Relaxed crystal structures

Al(SO4)F (P-1), relaxed in r2SCAN+rVV10:
{"group": "P-1", "cell": {"a": 4.984, "b": 4.962, "c": 6.818, "alpha": 108.44, "beta": 107.14, "gamma": 96.26}, "sites": [["Al", "1a", 0, 0, 0], ["Al", "1b", 0, 0, 0.5], ["S", "2i", 0.3615, 0.6657, 0.2403], ["O", "2i", 0.2413, 0.3647, 0.0855], ["O", "2i", 0.2199, 0.7344, 0.4061], ["O", "2i", 0.3304, 0.3062, 0.6507], ["O", "2i", 0.3237, 0.8643, 0.118], ["F", "2i", 0.0561, 0.9018, 0.7395]]}

Ca2(O2)F2 (C2/m), relaxed in r2SCAN+rVV10:
{"group": "C2/m", "cell": {"a": 6.368, "b": 3.917, "c": 6.255, "beta": 97.83}, "sites": [["Ca", "4i", 0.2043, 0, 0.2537], ["O", "4i", 0.4289, 0, 0.5857], ["F", "4i", 0.1577, 0, 0.8718]]}

CsSO2F (Pnma), relaxed in r2SCAN+rVV10:
{"group": "Pnma", "cell": {"a": 7.723, "b": 6.655, "c": 7.838}, "sites": [["Cs", "4c", 0.1416, 0.25, 0.1085], ["S", "4c", 0.0607, 0.25, 0.6281], ["O", "8d", 0.0931, 0.0678, 0.7286], ["F", "4c", 0.2502, 0.25, 0.502]]}

Ca2(O2)F2 (P-3m1), relaxed in r2SCAN+rVV10:
{"group": "P-3m1", "cell": {"a": 3.708, "c": 6.791}, "sites": [["Ca", "2d", "1/3", "2/3", 0.26], ["F", "2d", "1/3", "2/3", 0.6118], ["O", "2c", 0, 0, 0.1096]]}
